Relaxed point defects in Sc2NbSi2 (P4/mbm)

Each is one defect in a periodic cell, named by the atoms that it adds and removes. Nearby atoms may have rearranged, and its site needn't be the most stable one. Unless it was free, the lattice is the bulk crystal's, which may come from another functional.

One Sc vacancy (Nb12Sc23Si24), relaxed in r2SCAN:
59
Lattice="-6.8966 6.8966 0 0 -6.8966 7.6205 13.7933 -6.8966 15.241" pbc="T T T"
Sc -5.689 4.656 1.902
Si -0.862 -2.582 3.805
Si 2.584 -0.864 3.81
Nb 0.007 0.012 3.79
Si -2.575 0.874 3.8
Si -6.031 2.586 3.805
Nb -3.437 3.455 3.79
Sc 1.213 -2.235 5.708
Sc -2.231 -1.21 5.716
Sc -4.658 1.218 5.716
Sc -1.206 2.242 5.711
Nb 0.006 -6.885 7.636
Si 0.869 -4.298 7.608
Nb -3.437 -3.442 7.636
Nb 3.441 -3.445 7.648
Si -0.85 -2.579 7.608
Si 6.034 -2.586 7.625
Si -4.311 -0.863 7.616
Nb 0.003 -0.008 7.648
Si -2.58 0.868 7.623
Si 0.862 2.586 7.625
Si 2.538 -0.91 7.7
Sc 2.236 -5.686 9.527
Sc 5.686 -4.659 9.529
Sc -1.171 -4.619 9.529
Sc -2.238 -1.212 9.527
Sc 4.665 -1.211 9.527
Sc 2.237 1.216 9.527
Si 4.314 -6.031 11.432
Si 0.876 -4.295 11.446
Si 7.758 -4.313 11.433
Nb 3.442 -3.445 11.412
Si -0.847 -2.573 11.446
Si 6.032 -2.587 11.433
Si 2.539 -0.909 11.351
Nb 0.003 -0.006 11.412
Si 4.291 0.843 11.438
Sc 4.647 -8.116 13.347
Sc 2.229 -5.698 13.347
Sc 9.134 -5.695 13.327
Sc 5.681 -4.664 13.345
Sc 1.216 -2.232 13.348
Sc 8.108 -2.237 13.332
Sc 4.65 -1.211 13.327
Si 9.487 -7.754 15.243
Nb 6.9 -6.897 15.249
Si 4.288 -6.057 15.233
Si 7.765 -4.312 15.237
Nb 3.448 -3.445 15.249
Si 6.033 -2.58 15.237
Si 11.22 -6.021 15.251
Sc 8.113 -9.129 17.148
Sc 11.562 -8.105 17.145
Sc 9.137 -5.68 17.145
Sc 5.675 -4.67 17.14
Nb 10.345 -10.341 19.043
Nb 6.901 -6.897 19.043
Si 9.486 -7.756 19.053
Sc 12.582 -11.556 20.951

One Nb vacancy (Nb11Sc24Si24, net moment 3.4 μB), relaxed in r2SCAN:
59
Lattice="-6.8966 6.8966 0 0 -6.8966 7.6205 13.7933 -6.8966 15.241" pbc="T T T"
Nb -3.448 3.448 0
Sc -5.694 4.676 1.877
Si -0.865 -2.579 3.812
Si 2.568 -0.862 3.794
Si -2.577 0.865 3.811
Nb -3.45 3.449 3.79
Nb 0 -0.001 3.997
Sc 1.227 -2.247 5.709
Sc -2.253 -1.217 5.712
Sc -4.674 1.213 5.739
Sc -1.215 2.257 5.718
Si 0.89 -4.216 7.624
Nb 3.448 -3.461 7.626
Si -0.856 -2.562 7.621
Si -4.222 -0.887 7.625
Si 2.585 -0.858 7.62
Nb 0.01 0.012 7.568
Si -2.56 0.861 7.622
Si 0.863 2.577 7.62
Sc 2.224 -5.686 9.493
Sc -1.21 -4.675 9.497
Sc 5.696 -4.659 9.532
Sc 1.218 -2.226 9.541
Sc -2.233 -1.21 9.535
Sc 4.644 -1.217 9.521
Sc 2.233 1.211 9.535
Nb 6.897 -6.897 11.431
Si 4.299 -6.029 11.414
Si 0.862 -4.331 11.42
Si 7.765 -4.3 11.442
Nb 3.448 -3.448 11.431
Si -0.868 -2.597 11.419
Si 6.035 -2.565 11.442
Si 2.597 -0.868 11.448
Sc 4.664 -8.108 13.327
Sc 2.253 -5.68 13.341
Sc 9.129 -5.687 13.327
Sc 5.679 -4.671 13.32
Sc 1.201 -2.238 13.329
Sc 8.107 -2.221 13.364
Sc 4.673 -1.211 13.369
Si 6.033 -9.474 15.242
Si 9.457 -7.758 15.239
Si 4.312 -6.039 15.242
Si 11.119 -6.01 15.237
Si 7.753 -4.334 15.24
Nb 3.449 -3.435 15.235
Si 6.007 -2.681 15.238
Nb 6.887 -6.908 15.293
Sc 8.112 -9.154 17.143
Sc 11.571 -8.109 17.123
Sc 9.149 -5.68 17.149
Sc 5.669 -4.65 17.153
Nb 6.897 -6.896 18.864
Si 7.762 -4.318 19.049
Nb 10.347 -10.345 19.072
Si 9.474 -7.761 19.051
Si 4.328 -6.035 19.067
Sc 12.59 -11.572 20.985

One Si vacancy (Nb12Sc24Si23, net moment 1.6 μB), relaxed in r2SCAN:
59
Lattice="-6.8966 6.8966 0 0 -6.8966 7.6205 13.7933 -6.8966 15.241" pbc="T T T"
Sc -5.687 4.658 1.916
Si -0.867 -2.586 3.816
Si 2.582 -0.866 3.839
Nb 0.002 -0.006 3.842
Si -2.587 0.862 3.819
Si -6.034 2.581 3.816
Nb -3.454 3.45 3.842
Sc 1.198 -2.25 5.715
Sc -2.245 -1.218 5.718
Sc -4.667 1.203 5.718
Sc -1.212 2.236 5.716
Si 0.852 -4.315 7.625
Nb 3.437 -3.488 7.621
Si -0.867 -2.596 7.625
Si 6.026 -2.583 7.615
Si -4.323 -0.875 7.626
Nb -0.04 -0.012 7.621
Si -2.594 0.855 7.622
Si 0.865 2.577 7.615
Sc 2.232 -5.693 9.531
Sc -1.218 -4.667 9.536
Sc 5.685 -4.66 9.521
Sc 1.194 -2.254 9.534
Sc -2.244 -1.217 9.531
Sc 4.66 -1.19 9.521
Sc 2.259 1.212 9.521
Si 4.317 -6.028 11.425
Si 0.866 -4.318 11.437
Si 7.763 -4.32 11.416
Nb 3.441 -3.446 11.399
Si -0.87 -2.583 11.437
Si 6.024 -2.582 11.416
Si 2.583 -0.866 11.402
Nb 0.002 -0.007 11.399
Sc 4.665 -8.083 13.333
Sc 2.262 -5.68 13.333
Sc 9.132 -5.688 13.327
Sc 5.687 -4.658 13.33
Sc 1.212 -2.237 13.326
Sc 8.1 -2.245 13.327
Sc 4.657 -1.213 13.327
Si 9.481 -7.76 15.235
Nb 6.894 -6.912 15.241
Si 4.336 -6.009 15.235
Si 11.206 -6.035 15.242
Si 7.767 -4.315 15.241
Nb 3.432 -3.451 15.241
Nb 10.343 -3.449 15.239
Si 6.03 -2.578 15.241
Nb 6.896 -0.002 15.239
Sc 8.104 -9.137 17.144
Sc 5.688 -4.657 17.143
Sc 11.556 -8.109 17.151
Sc 9.133 -5.686 17.151
Nb 10.341 -10.345 19.047
Si 9.476 -7.765 19.049
Nb 6.896 -6.901 19.047
Si 4.315 -6.03 19.044
Sc 12.576 -11.562 20.955
